Relaxed structures from a DFT study of these cases:
- a layer of atomic O on the Al-terminated Al3Ta(110) surface; 4.3 O atoms/nm²
- subsurface interstitial O under the Al-terminated Al3Ta(110) surface
- inward diffusion of O at the Al-terminated Al3Ta(110) surface
- outward diffusion of O at the Al-terminated Al3Ta(110) surface
- the transition state for diffusion of O into the Al-terminated Al3Ta(110) surface

They can include metastable forms, forms that only their symmetry keeps from distorting, and reference structures, such as a clean host or a free molecule. Many lattices were held, and may come from another functional. Learned potentials proposed many of the starting structures, and made any amorphous part.

A slab (42 Al, 3 O and 12 Ta atoms), relaxed in rev-vdW-DF2 with the first 18 atoms held:
57
Lattice="8.5481 0 0 -4.2741 8.1571 0 0 0 24.4" pbc="T T F"
Al 2.137 1.359 5.5
Al 6.411 1.359 5.5
Al -2.137 4.079 5.5
Al 2.137 4.079 5.5
Al -2.137 6.798 5.5
Al 2.137 6.798 5.5
Ta 0 0 6.859
Al 4.274 0 6.859
Al 0 2.719 6.859
Ta 4.274 2.719 6.859
Ta 0 5.438 6.859
Al 4.274 5.438 6.859
Al 2.137 1.359 8.219
Al 6.411 1.359 8.219
Al -2.137 4.079 8.219
Al 2.137 4.079 8.219
Al -2.137 6.798 8.219
Al 2.137 6.798 8.219
Al 0.001 0 9.585
Ta 4.276 0 9.609
Ta 0.001 2.719 9.609
Al 4.275 2.719 9.585
Al 0.001 5.438 9.585
Ta 4.276 5.438 9.609
Al 2.14 1.357 10.947
Al 6.414 1.362 10.947
Al -2.134 4.076 10.947
Al 2.14 4.081 10.947
Al -2.134 6.8 10.947
Al 2.14 6.795 10.947
Ta 0 0 12.302
Al 4.284 0 12.317
Al 0.01 2.719 12.317
Ta 4.274 2.719 12.302
Ta 0 5.438 12.302
Al 4.284 5.438 12.317
Al 2.157 1.357 13.663
Al 6.431 1.362 13.663
Al -2.117 4.076 13.663
Al 2.157 4.081 13.663
Al -2.117 6.8 13.663
Al 2.157 6.795 13.663
Ta 4.32 0 15.043
Ta 0.046 2.719 15.043
Ta 4.32 5.438 15.043
Al 0.055 0 15.148
Al 4.329 2.719 15.148
Al 0.055 5.438 15.148
Al 2.191 1.273 16.326
Al 6.465 1.445 16.327
Al -2.083 3.992 16.326
Al 2.192 4.164 16.326
Al 2.191 6.711 16.326
Al -2.083 6.883 16.327
O 5.653 0 16.979
O 1.379 2.719 16.979
O 5.653 5.438 16.979

A slab (42 Al, 3 O and 12 Ta atoms), relaxed in rev-vdW-DF2 with the first 18 atoms held:
57
Lattice="8.5481 0 0 -4.2741 8.1571 0 0 0 24.4" pbc="T T F"
Al 2.137 1.359 5.5
Al 6.411 1.359 5.5
Al -2.137 4.079 5.5
Al 2.137 4.079 5.5
Al -2.137 6.798 5.5
Al 2.137 6.798 5.5
Ta 0 0 6.859
Al 4.274 0 6.859
Al 0 2.719 6.859
Ta 4.274 2.719 6.859
Ta 0 5.438 6.859
Al 4.274 5.438 6.859
Al 2.137 1.359 8.219
Al 6.411 1.359 8.219
Al -2.137 4.079 8.219
Al 2.137 4.079 8.219
Al -2.137 6.798 8.219
Al 2.137 6.798 8.219
Ta 4.275 -0.001 9.608
Al 8.545 0.001 9.586
Ta 0 2.72 9.606
Al 4.275 2.719 9.583
Al 0.005 5.438 9.584
Ta 4.276 5.439 9.61
Al 2.14 1.359 10.942
Al 6.412 1.36 10.948
Al 2.14 4.081 10.948
Al 6.408 4.078 10.946
Al -2.137 6.798 10.948
Al 2.141 6.797 10.951
Al 0.005 2.723 12.305
Ta 4.271 2.718 12.303
Ta 0.003 5.444 12.3
Al 4.275 5.437 12.325
Ta -4.272 8.154 12.308
Al 0.008 8.156 12.311
Al 2.149 1.353 13.648
Al 6.408 1.355 13.664
Al 2.158 4.09 13.662
Al 6.401 4.086 13.66
Al -2.137 6.79 13.663
Al 2.157 6.792 13.68
Ta 0.005 2.743 14.985
Ta 0.027 8.109 15.036
Al 0.028 0.04 15.147
Al 0.013 5.422 15.092
Ta 4.299 5.455 15.088
Al 4.289 2.688 15.205
Al 2.145 1.353 16.312
Al 6.456 1.475 16.333
Al 2.09 3.903 16.331
Al 6.449 3.981 16.324
Al 2.162 6.803 16.334
Al -2.081 6.933 16.33
O 5.653 0.054 17.036
O 2.819 5.346 17.042
O -2.844 5.459 16.963

A slab (42 Al, 3 O and 12 Ta atoms), relaxed in rev-vdW-DF2 with the first 18 atoms held:
57
Lattice="8.5481 0 0 -4.2741 8.1571 0 0 0 24.4" pbc="T T F"
Al 2.137 1.359 5.5
Al 6.411 1.359 5.5
Al -2.137 4.079 5.5
Al 2.137 4.079 5.5
Al -2.137 6.798 5.5
Al 2.137 6.798 5.5
Ta 0 0 6.859
Al 4.274 0 6.859
Al 0 2.719 6.859
Ta 4.274 2.719 6.859
Ta 0 5.438 6.859
Al 4.274 5.438 6.859
Al 2.137 1.359 8.219
Al 6.411 1.359 8.219
Al -2.137 4.079 8.219
Al 2.137 4.079 8.219
Al -2.137 6.798 8.219
Al 2.137 6.798 8.219
Al 0 0.002 9.586
Ta -0.002 2.719 9.605
Al 4.277 2.719 9.59
Al 0 5.436 9.586
Ta 4.275 5.439 9.604
Ta 0 8.156 9.604
Al 2.14 1.36 10.942
Al 2.14 4.079 10.942
Al -2.135 6.8 10.942
Al 2.139 6.796 10.942
Al 6.408 1.361 10.96
Al 6.408 4.077 10.96
Al 4.286 0.006 12.313
Al -0.004 2.719 12.313
Ta 4.269 2.719 12.305
Ta 0.004 5.44 12.29
Al 4.286 5.433 12.313
Ta -4.27 8.156 12.29
Al 2.17 1.349 13.642
Al 2.17 4.089 13.642
Al -2.122 6.787 13.643
Al 2.152 6.809 13.643
Al 6.387 1.363 13.704
Al 6.387 4.076 13.704
Ta 0.005 2.72 14.993
Ta 4.313 5.495 15.033
Ta 0.039 8.101 15.034
Al 0.066 0.022 15.114
Al 0.067 5.417 15.114
Al 4.333 2.72 15.473
Al 2.121 1.407 16.304
Al 2.122 4.033 16.305
Al 2.199 6.627 16.299
Al -2.075 6.97 16.298
Al 6.596 1.395 16.452
Al -1.953 4.044 16.451
O -2.86 5.496 16.898
O 1.413 8.101 16.898
O 5.503 2.72 16.966

A slab (42 Al, 3 O and 12 Ta atoms), relaxed in rev-vdW-DF2 with the first 18 atoms held:
57
Lattice="8.5481 0 0 -4.2741 8.1571 0 0 0 24.4" pbc="T T F"
Al 2.137 1.359 5.5
Al 6.411 1.359 5.5
Al -2.137 4.079 5.5
Al 2.137 4.079 5.5
Al -2.137 6.798 5.5
Al 2.137 6.798 5.5
Ta 0 0 6.859
Al 4.274 0 6.859
Al 0 2.719 6.859
Ta 4.274 2.719 6.859
Ta 0 5.438 6.859
Al 4.274 5.438 6.859
Al 2.137 1.359 8.219
Al 6.411 1.359 8.219
Al -2.137 4.079 8.219
Al 2.137 4.079 8.219
Al -2.137 6.798 8.219
Al 2.137 6.798 8.219
Al 0.003 0 9.583
Ta 4.276 -0.001 9.609
Ta 0.001 2.722 9.601
Al 4.273 2.718 9.581
Al -0.001 5.44 9.593
Ta 4.275 5.437 9.604
Al 6.412 1.362 10.941
Al 2.14 4.08 10.939
Al 2.142 1.353 10.954
Al -2.137 4.079 10.952
Al -2.135 6.796 10.956
Al 2.137 6.797 10.955
Al 4.288 0.002 12.332
Al 0.014 2.717 12.299
Ta 4.273 2.717 12.292
Ta 0.002 5.442 12.321
Al 4.273 5.436 12.309
Ta -4.272 8.152 12.282
Al 6.411 1.354 13.644
Al 2.174 4.071 13.633
Al 2.167 1.347 13.687
Al -2.132 4.087 13.668
Al -2.152 6.81 13.674
Al 2.141 6.783 13.687
Ta 0.013 2.717 14.969
Ta 4.325 5.436 15.044
Al 0.068 0.014 15.106
Ta 0.071 8.145 15.058
Al 4.283 2.694 15.205
Al 0.101 5.355 15.175
Al 6.479 1.438 16.273
Al 2.135 4.025 16.299
Al 6.445 3.977 16.308
O -0.625 6.541 16.325
Al 2.079 1.398 16.392
Al 2.288 6.646 16.365
Al -2.312 6.981 16.658
O 1.475 8.119 16.938
O 5.546 5.37 16.976

A slab (42 Al, 3 O and 12 Ta atoms), relaxed in rev-vdW-DF2 with the first 18 atoms held:
57
Lattice="8.5481 0 0 -4.2741 8.1571 0 0 0 24.4" pbc="T T F"
Al 2.137 1.359 5.5
Al 6.411 1.359 5.5
Al -2.137 4.079 5.5
Al 2.137 4.079 5.5
Al -2.137 6.798 5.5
Al 2.137 6.798 5.5
Ta 0 0 6.859
Al 4.274 0 6.859
Al 0 2.719 6.859
Ta 4.274 2.719 6.859
Ta 0 5.438 6.859
Al 4.274 5.438 6.859
Al 2.137 1.359 8.219
Al 6.411 1.359 8.219
Al -2.137 4.079 8.219
Al 2.137 4.079 8.219
Al -2.137 6.798 8.219
Al 2.137 6.798 8.219
Al 0.003 0.003 9.588
Ta 0.001 2.721 9.608
Al 4.269 2.719 9.581
Al 0.005 5.436 9.582
Ta 4.278 5.441 9.602
Ta 0 8.155 9.603
Al 6.406 1.363 10.943
Al 6.41 4.076 10.945
Al -2.138 6.802 10.944
Al 2.139 6.8 10.946
Al 2.139 1.36 10.958
Al 2.144 4.086 10.966
Ta 0.001 0.005 12.306
Al 4.267 0.001 12.312
Al 0.034 2.724 12.317
Ta 4.264 2.73 12.294
Ta 0.003 5.442 12.282
Al 4.292 5.448 12.309
Al 6.394 1.338 13.645
Al 2.165 1.362 13.703
Al 6.412 4.072 13.653
Al -2.128 6.812 13.652
Al 2.148 6.788 13.653
Al 2.174 4.12 13.757
Ta -0.037 2.64 14.965
Ta 4.358 5.496 15.049
Ta 0.056 8.092 15.036
Al 4.336 2.691 15.134
Al -0.083 5.431 15.077
Al 0.091 0.029 15.165
O 1.216 4.215 15.561
Al 6.454 1.461 16.323
Al 6.434 4 16.348
Al 2.247 6.689 16.301
Al 2.194 1.393 16.442
Al -2.056 6.938 16.358
Al 2.607 3.982 16.732
O 5.642 5.48 16.962
O 1.437 8.132 16.955

A slab (42 Al, 3 O and 12 Ta atoms), relaxed in rev-vdW-DF2 with the first 18 atoms held:
57
Lattice="8.5481 0 0 -4.2741 8.1571 0 0 0 24.4" pbc="T T F"
Al 2.137 1.359 5.5
Al 6.411 1.359 5.5
Al -2.137 4.079 5.5
Al 2.137 4.079 5.5
Al -2.137 6.798 5.5
Al 2.137 6.798 5.5
Ta 0 0 6.859
Al 4.274 0 6.859
Al 0 2.719 6.859
Ta 4.274 2.719 6.859
Ta 0 5.438 6.859
Al 4.274 5.438 6.859
Al 2.137 1.359 8.219
Al 6.411 1.359 8.219
Al -2.137 4.079 8.219
Al 2.137 4.079 8.219
Al -2.137 6.798 8.219
Al 2.137 6.798 8.219
Ta 4.276 0.005 9.616
Ta 0.002 2.715 9.606
Al 4.274 2.721 9.588
Al 0.007 5.44 9.575
Ta 4.27 5.439 9.603
Al -4.271 8.154 9.597
Al 2.148 1.344 10.948
Al 2.136 4.078 10.936
Al 6.4 4.097 10.912
Al 2.134 6.802 10.947
Al 6.422 1.371 10.96
Al -2.147 6.783 10.962
Al 4.296 0.008 12.326
Al 0.07 2.704 12.306
Ta 4.264 2.725 12.32
Ta 0.021 5.44 12.268
Al 4.204 5.435 12.325
Ta 4.28 8.139 12.338
Al 6.482 3.918 13.506
Al -2.092 6.876 13.647
Al 6.392 1.315 13.684
Al 2.139 1.381 13.674
Al 2.125 4.095 13.674
Al 2.111 6.808 13.689
O -2.409 5.313 14.651
Ta -0.03 2.702 15.012
Ta 4.258 0.006 15.087
Al 0.069 5.43 15.138
Al 0.026 0.025 15.201
Al 4.251 2.741 15.239
Ta 4.133 5.5 15.162
Al 2.097 1.432 16.338
Al 6.402 1.512 16.331
Al 2.064 4.039 16.349
Al -2.108 4.101 16.303
Al 2.111 6.719 16.409
Al -2.109 6.98 16.485
O 5.624 0.049 17.002
O -2.844 5.496 17.132

A slab (42 Al, 3 O and 12 Ta atoms), relaxed in rev-vdW-DF2 with the first 18 atoms held:
57
Lattice="8.5481 0 0 -4.2741 8.1571 0 0 0 24.4" pbc="T T F"
Al 2.137 1.359 5.5
Al 6.411 1.359 5.5
Al -2.137 4.079 5.5
Al 2.137 4.079 5.5
Al -2.137 6.798 5.5
Al 2.137 6.798 5.5
Ta 0 0 6.859
Al 4.274 0 6.859
Al 0 2.719 6.859
Ta 4.274 2.719 6.859
Ta 0 5.438 6.859
Al 4.274 5.438 6.859
Al 2.137 1.359 8.219
Al 6.411 1.359 8.219
Al -2.137 4.079 8.219
Al 2.137 4.079 8.219
Al -2.137 6.798 8.219
Al 2.137 6.798 8.219
Ta -0.002 2.723 9.603
Al 4.275 2.717 9.588
Al -0.004 5.44 9.596
Ta 4.274 5.434 9.614
Ta 0.007 8.156 9.596
Al 4.271 8.156 9.58
Al 2.15 1.338 10.914
Al 6.413 1.364 10.939
Al 2.144 6.791 10.948
Al 2.127 4.069 10.954
Al 6.4 4.091 10.953
Al -2.124 6.816 10.971
Al 4.354 0.004 12.315
Al -0.067 2.731 12.305
Ta 4.273 2.715 12.316
Al 4.257 5.431 12.329
Ta -0.006 5.454 12.33
Ta 4.257 8.156 12.272
Al 2.071 1.517 13.506
Al 6.437 1.339 13.693
Al 6.413 4.042 13.687
Al 2.154 4.128 13.667
Al -2.169 6.697 13.662
Al 2.178 6.791 13.687
O 2.541 0.115 14.568
Ta 0.039 2.712 15.008
Ta 4.336 5.411 15.086
Al 4.33 2.679 15.244
Al 0.024 5.411 15.194
Al -4.242 8.138 15.173
Ta 0.207 8.098 15.188
Al 2.122 1.299 16.346
Al 2.14 3.97 16.307
Al 6.541 1.44 16.369
Al -2.078 3.965 16.354
Al 2.251 6.592 16.366
Al -2.126 6.846 16.521
O 1.472 8.103 16.979
O 5.643 5.353 17.097

A slab (42 Al, 3 O and 12 Ta atoms), relaxed in rev-vdW-DF2 with the first 18 atoms held:
57
Lattice="8.5481 0 0 -4.2741 8.1571 0 0 0 24.4" pbc="T T F"
Al 2.137 1.359 5.5
Al 6.411 1.359 5.5
Al -2.137 4.079 5.5
Al 2.137 4.079 5.5
Al -2.137 6.798 5.5
Al 2.137 6.798 5.5
Ta 0 0 6.859
Al 4.274 0 6.859
Al 0 2.719 6.859
Ta 4.274 2.719 6.859
Ta 0 5.438 6.859
Al 4.274 5.438 6.859
Al 2.137 1.359 8.219
Al 6.411 1.359 8.219
Al -2.137 4.079 8.219
Al 2.137 4.079 8.219
Al -2.137 6.798 8.219
Al 2.137 6.798 8.219
Al 0.004 0 9.584
Ta 4.279 0.001 9.615
Ta -0.008 2.72 9.598
Al 4.286 2.722 9.58
Al -0.005 5.439 9.595
Ta 4.278 5.441 9.61
Al 2.118 1.37 10.898
Al 2.176 6.769 10.935
Al 6.405 1.362 10.96
Al 2.133 4.07 10.954
Al 6.405 4.087 10.956
Al -2.113 6.816 10.983
Al -0.017 2.731 12.298
Ta 4.286 2.761 12.268
Ta 0.009 5.43 12.324
Al 4.288 5.437 12.338
Ta -4.25 8.144 12.31
Al 0.169 8.081 12.29
O 3.654 1.016 13.503
Al 1.901 1.334 13.668
Al 6.469 1.355 13.694
Al 6.381 4.034 13.687
Al 2.156 4.082 13.665
Al -2.151 6.695 13.713
Al 2.157 6.785 13.691
Ta 0.018 2.697 15.011
Ta 4.306 5.413 15.104
Al 0.055 5.374 15.172
Al -4.226 8.138 15.193
Ta 0.058 8.054 15.228
Al 4.348 2.71 15.389
Al 2.134 1.375 16.393
Al 6.498 1.453 16.374
Al -2.065 3.979 16.38
Al 2.146 3.988 16.359
Al 2.204 6.596 16.368
Al -2.093 6.929 16.405
O 1.406 8.108 16.949
O 5.675 5.441 17.002

A slab (42 Al, 3 O and 12 Ta atoms), relaxed in rev-vdW-DF2 with the first 18 atoms held:
57
Lattice="8.5481 0 0 -4.2741 8.1571 0 0 0 24.4" pbc="T T F"
Al 2.137 1.359 5.5
Al 6.411 1.359 5.5
Al -2.137 4.079 5.5
Al 2.137 4.079 5.5
Al -2.137 6.798 5.5
Al 2.137 6.798 5.5
Ta 0 0 6.859
Al 4.274 0 6.859
Al 0 2.719 6.859
Ta 4.274 2.719 6.859
Ta 0 5.438 6.859
Al 4.274 5.438 6.859
Al 2.137 1.359 8.219
Al 6.411 1.359 8.219
Al -2.137 4.079 8.219
Al 2.137 4.079 8.219
Al -2.137 6.798 8.219
Al 2.137 6.798 8.219
Ta 4.27 0.01 9.622
Ta 0.031 2.72 9.612
Al 4.281 2.719 9.596
Ta 4.268 5.427 9.626
Al -0.021 5.45 9.582
Al 4.25 8.146 9.58
Al 2.093 1.315 10.907
Al 6.445 1.356 10.949
Al 2.094 4.112 10.922
Al -2.101 4.084 10.951
Al -2.129 6.789 10.955
Al 2.145 6.805 10.956
Al 4.29 0.009 12.335
Al -0.014 2.725 12.341
Ta 4.448 2.723 12.303
Al 4.296 5.444 12.338
Ta 0.02 5.467 12.309
Ta -4.25 8.144 12.307
O 2.354 2.755 12.568
Al 2.071 1.265 13.74
Al 6.43 1.368 13.678
Al -2.119 4.083 13.679
Al -2.12 6.771 13.67
Al 2.156 6.843 13.668
Al 2.066 4.204 13.762
Ta -0.013 2.73 15.075
Ta 4.287 5.472 15.066
Ta 0.012 8.147 15.064
Al 0.006 0.029 15.191
Al 0.004 5.43 15.193
Al 4.316 2.731 15.259
Al 2.17 6.66 16.344
Al -2.104 6.957 16.343
Al 2.143 1.426 16.357
Al 6.449 1.453 16.36
Al -2.098 4.006 16.363
Al 2.141 4.032 16.373
O 5.66 5.478 16.972
O 1.385 8.138 16.971

A slab (42 Al, 3 O and 12 Ta atoms), relaxed in rev-vdW-DF2 with the first 18 atoms held:
57
Lattice="8.5481 0 0 -4.2741 8.1571 0 0 0 24.4" pbc="T T F"
Al 2.137 1.359 5.5
Al 6.411 1.359 5.5
Al -2.137 4.079 5.5
Al 2.137 4.079 5.5
Al -2.137 6.798 5.5
Al 2.137 6.798 5.5
Ta 0 0 6.859
Al 4.274 0 6.859
Al 0 2.719 6.859
Ta 4.274 2.719 6.859
Ta 0 5.438 6.859
Al 4.274 5.438 6.859
Al 2.137 1.359 8.219
Al 6.411 1.359 8.219
Al -2.137 4.079 8.219
Al 2.137 4.079 8.219
Al -2.137 6.798 8.219
Al 2.137 6.798 8.219
Ta 0.004 2.715 9.614
Al 4.275 2.718 9.58
Al 0 5.434 9.596
Ta 4.279 5.437 9.612
Al -4.259 8.154 9.576
Ta -0.006 8.154 9.596
Al 6.383 1.35 10.899
Al 2.173 4.109 10.935
Al 2.141 1.348 10.959
Al -2.114 4.055 10.984
Al -2.131 6.785 10.957
Al 2.134 6.811 10.962
Ta 4.305 8.09 12.249
Ta 4.281 2.736 12.307
Al 0.191 2.773 12.292
Ta 0.009 5.444 12.325
Al 4.292 5.433 12.336
Al 0.008 8.152 12.313
O -0.679 1.628 13.408
Al 2.211 1.372 13.701
Al 6.128 1.454 13.738
Al 2.157 4.12 13.691
Al -2.162 4.191 13.719
Al 2.144 6.816 13.676
Al -2.14 6.856 13.683
Ta 4.319 0.021 15.085
Ta -0.006 2.822 15.118
Ta 4.305 5.562 15.094
Al 0.05 5.478 15.187
Al 0.099 0.089 15.293
Al 4.263 2.805 15.284
Al 2.14 1.472 16.39
Al 6.436 1.505 16.384
Al -2.112 4.054 16.375
Al 2.133 4.108 16.381
Al 2.218 6.721 16.384
Al -2.068 7.002 16.393
O 5.658 0.018 16.995
O -2.861 5.531 17.019

A slab (42 Al, 3 O and 12 Ta atoms), relaxed in rev-vdW-DF2 with the first 18 atoms held:
57
Lattice="8.5481 0 0 -4.2741 8.1571 0 0 0 24.4" pbc="T T F"
Al 2.137 1.359 5.5
Al 6.411 1.359 5.5
Al -2.137 4.079 5.5
Al 2.137 4.079 5.5
Al -2.137 6.798 5.5
Al 2.137 6.798 5.5
Ta 0 0 6.859
Al 4.274 0 6.859
Al 0 2.719 6.859
Ta 4.274 2.719 6.859
Ta 0 5.438 6.859
Al 4.274 5.438 6.859
Al 2.137 1.359 8.219
Al 6.411 1.359 8.219
Al -2.137 4.079 8.219
Al 2.137 4.079 8.219
Al -2.137 6.798 8.219
Al 2.137 6.798 8.219
Al 0.005 0 9.597
Ta 0.007 2.717 9.6
Al 4.26 2.715 9.582
Al -0.006 5.436 9.586
Ta 4.271 5.437 9.602
Ta -0.004 8.154 9.612
Al -2.116 4.066 10.905
Al 2.097 6.828 10.927
Al 2.139 1.347 10.96
Al 6.41 1.371 10.963
Al 2.136 4.074 10.956
Al -2.159 6.778 10.985
Al 4.087 5.529 12.249
Ta -0.006 0.013 12.331
Al -0.009 2.712 12.311
Ta 4.246 2.665 12.27
Ta -0.018 5.447 12.319
Al -0.01 8.149 12.341
O 4.887 4.421 13.412
Al 2.178 1.387 13.68
Al 6.403 1.364 13.69
Al 2.088 4.071 13.693
Al 2.147 6.814 13.688
Al -2.093 6.88 13.715
Al -1.915 4.143 13.751
Ta 0.012 2.722 15.023
Ta 4.335 0.002 15.1
Al 0.045 0.03 15.182
Al 0.048 5.439 15.203
Ta 4.372 5.482 15.221
Al 4.258 2.7 15.419
Al 2.094 1.406 16.375
Al 6.451 1.443 16.389
Al 2.128 4.043 16.367
Al 6.443 3.989 16.414
Al 2.191 6.661 16.381
Al -2.05 6.953 16.389
O 1.412 8.121 17.03
O -2.876 5.496 17.052

A slab (42 Al, 3 O and 12 Ta atoms), relaxed in rev-vdW-DF2 with the first 18 atoms held:
57
Lattice="8.5481 0 0 -4.2741 8.1571 0 0 0 24.4" pbc="T T F"
Al 2.137 1.359 5.5
Al 6.411 1.359 5.5
Al -2.137 4.079 5.5
Al 2.137 4.079 5.5
Al -2.137 6.798 5.5
Al 2.137 6.798 5.5
Ta 0 0 6.859
Al 4.274 0 6.859
Al 0 2.719 6.859
Ta 4.274 2.719 6.859
Ta 0 5.438 6.859
Al 4.274 5.438 6.859
Al 2.137 1.359 8.219
Al 6.411 1.359 8.219
Al -2.137 4.079 8.219
Al 2.137 4.079 8.219
Al -2.137 6.798 8.219
Al 2.137 6.798 8.219
Ta 4.27 -0.001 9.606
Al 8.546 0 9.573
Ta 0.002 2.724 9.606
Al 4.279 2.716 9.592
Al 0.006 5.442 9.597
Ta 4.277 5.433 9.61
Al 6.401 1.35 10.939
Al 2.136 1.363 10.934
Al 2.149 4.091 10.949
Al -2.139 6.794 10.939
Al -2.125 4.071 10.956
Al 2.129 6.807 10.954
Al 4.229 0.002 12.324
Ta 8.541 0 12.26
Al 0.044 2.74 12.31
Ta 4.279 2.709 12.328
Al 4.3 5.424 12.314
Ta 0.017 5.457 12.333
Al 2.122 1.357 13.644
Al 6.481 1.452 13.607
Al -2.141 4.103 13.672
Al 2.148 4.071 13.661
Al -2.166 6.775 13.654
Al 2.197 6.751 13.66
O 6.183 0.078 14.906
Ta -0.008 2.778 15.014
Ta -0.183 8.117 15.045
Al 0.121 0.019 15.078
Ta 4.275 5.403 15.059
Al 0.058 5.458 15.235
Al 4.287 2.679 15.259
Al 2.069 1.423 16.325
Al 6.432 3.947 16.308
Al 2.145 4.054 16.307
Al -2.149 6.901 16.373
Al 6.566 1.341 16.477
Al 2.263 6.718 16.534
O 5.653 5.412 16.972
O 2.167 8.13 17.55

A slab (42 Al, 3 O and 12 Ta atoms), relaxed in rev-vdW-DF2 with the first 18 atoms held:
57
Lattice="8.5481 0 0 -4.2741 8.1571 0 0 0 24.4" pbc="T T F"
Al 2.137 1.359 5.5
Al 6.411 1.359 5.5
Al -2.137 4.079 5.5
Al 2.137 4.079 5.5
Al -2.137 6.798 5.5
Al 2.137 6.798 5.5
Ta 0 0 6.859
Al 4.274 0 6.859
Al 0 2.719 6.859
Ta 4.274 2.719 6.859
Ta 0 5.438 6.859
Al 4.274 5.438 6.859
Al 2.137 1.359 8.219
Al 6.411 1.359 8.219
Al -2.137 4.079 8.219
Al 2.137 4.079 8.219
Al -2.137 6.798 8.219
Al 2.137 6.798 8.219
Al 8.546 0.001 9.594
Ta 0.001 2.719 9.603
Al 4.276 2.72 9.579
Al 0 5.437 9.585
Ta 4.276 5.443 9.606
Ta 0.001 8.155 9.602
Al 2.137 1.356 10.947
Al 2.142 4.083 10.941
Al -2.137 6.799 10.945
Al 6.412 1.36 10.952
Al -2.136 4.075 10.955
Al 2.138 6.798 10.953
Ta 0 -0.001 12.32
Al 0.019 2.723 12.311
Ta 4.27 2.716 12.273
Ta 0.003 5.439 12.297
Al 4.291 5.437 12.319
Al 0.001 8.155 12.302
Al 2.153 4.09 13.65
Al 2.141 1.344 13.665
Al 6.378 1.369 13.663
Al -2.129 4.071 13.697
Al -2.118 6.784 13.65
Al 2.155 6.806 13.672
Ta 0.04 2.736 14.988
Ta 4.312 5.47 15.047
Ta 0.06 8.098 15.034
Al 4.326 2.709 15.124
Al 0.024 5.388 15.149
Al -4.221 8.155 15.205
O 7.841 1.212 16.328
Al 2.256 1.389 16.313
Al 2.136 3.996 16.317
Al 2.178 6.613 16.338
Al -2.098 6.955 16.315
Al 6.417 3.995 16.427
Al 6.129 1.48 16.713
O 5.625 5.502 16.947
O 1.243 7.997 16.981

A slab (42 Al, 3 O and 12 Ta atoms), relaxed in rev-vdW-DF2 with the first 18 atoms held:
57
Lattice="8.5481 0 0 -4.2741 8.1571 0 0 0 24.4" pbc="T T F"
Al 2.137 1.359 5.5
Al 6.411 1.359 5.5
Al -2.137 4.079 5.5
Al 2.137 4.079 5.5
Al -2.137 6.798 5.5
Al 2.137 6.798 5.5
Ta 0 0 6.859
Al 4.274 0 6.859
Al 0 2.719 6.859
Ta 4.274 2.719 6.859
Ta 0 5.438 6.859
Al 4.274 5.438 6.859
Al 2.137 1.359 8.219
Al 6.411 1.359 8.219
Al -2.137 4.079 8.219
Al 2.137 4.079 8.219
Al -2.137 6.798 8.219
Al 2.137 6.798 8.219
Ta 4.278 0 9.606
Ta -0.001 2.718 9.598
Al 4.276 2.719 9.584
Al 0.004 5.44 9.583
Ta 4.276 5.438 9.603
Al 4.264 8.156 9.593
Al 2.139 1.357 10.938
Al -2.137 4.078 10.943
Al 2.139 4.083 10.943
Al -2.134 6.801 10.94
Al 6.411 1.361 10.974
Al 2.143 6.799 10.976
Al 4.299 0.003 12.312
Al 0.002 2.721 12.291
Ta 4.273 2.716 12.293
Ta 0.009 5.448 12.284
Al 4.28 5.439 12.31
Ta 4.264 8.155 12.31
Al 2.132 1.359 13.628
Al -2.129 4.077 13.65
Al -2.146 6.796 13.634
Al 2.165 4.083 13.651
Al 6.414 1.365 13.755
Al 2.153 6.788 13.763
Ta 0.037 2.782 14.945
Ta 4.376 5.397 15.023
Al 0.014 5.438 15.117
Ta -0.033 8.144 15.055
Al 4.272 2.705 15.19
Al 0.029 0.043 15.25
Al 2.087 1.461 16.291
Al 6.467 3.878 16.318
Al 2.153 4.143 16.32
Al -2.118 6.925 16.304
Al 6.416 1.279 16.521
Al 2.053 6.769 16.606
O 3.337 8.051 16.818
O 5.675 5.404 16.867
O 0.897 8.152 16.977

A slab (42 Al, 3 O and 12 Ta atoms), relaxed in rev-vdW-DF2 with the first 18 atoms held:
57
Lattice="8.5481 0 0 -4.2741 8.1571 0 0 0 24.4" pbc="T T F"
Al 2.137 1.359 5.5
Al 6.411 1.359 5.5
Al -2.137 4.079 5.5
Al 2.137 4.079 5.5
Al -2.137 6.798 5.5
Al 2.137 6.798 5.5
Ta 0 0 6.859
Al 4.274 0 6.859
Al 0 2.719 6.859
Ta 4.274 2.719 6.859
Ta 0 5.438 6.859
Al 4.274 5.438 6.859
Al 2.137 1.359 8.219
Al 6.411 1.359 8.219
Al -2.137 4.079 8.219
Al 2.137 4.079 8.219
Al -2.137 6.798 8.219
Al 2.137 6.798 8.219
Al 0.002 0.002 9.584
Ta -0.001 2.719 9.611
Al 4.273 2.718 9.582
Al 0.002 5.436 9.588
Ta 4.276 5.439 9.609
Ta 0 8.154 9.608
Al 6.412 1.361 10.947
Al -2.135 4.08 10.949
Al 2.138 4.08 10.942
Al -2.136 6.797 10.943
Al 2.142 6.797 10.942
Al 2.134 1.36 10.951
Al 4.271 0.003 12.306
Al -0.008 2.716 12.333
Ta 4.272 2.723 12.293
Ta 0.002 5.441 12.316
Al 4.282 5.442 12.313
Ta -4.272 8.153 12.297
Al 2.178 4.079 13.639
Al 2.148 1.364 13.682
Al 6.424 1.36 13.67
Al -2.124 4.106 13.685
Al -2.146 6.819 13.651
Al 2.133 6.799 13.65
Ta 0.001 2.747 15.036
Ta 4.257 5.486 15.045
Ta 0.037 8.144 15.023
Al 4.266 2.695 15.114
Al -0.032 5.511 15.103
Al 0.095 0.07 15.156
Al 6.452 1.457 16.336
Al 6.279 3.964 16.327
Al 2.261 6.752 16.291
Al 2.185 1.401 16.412
O 0.538 4.403 16.438
Al -2.08 6.963 16.352
Al 2.305 3.996 16.482
O -2.829 5.49 17.009
O 1.411 8.142 16.987
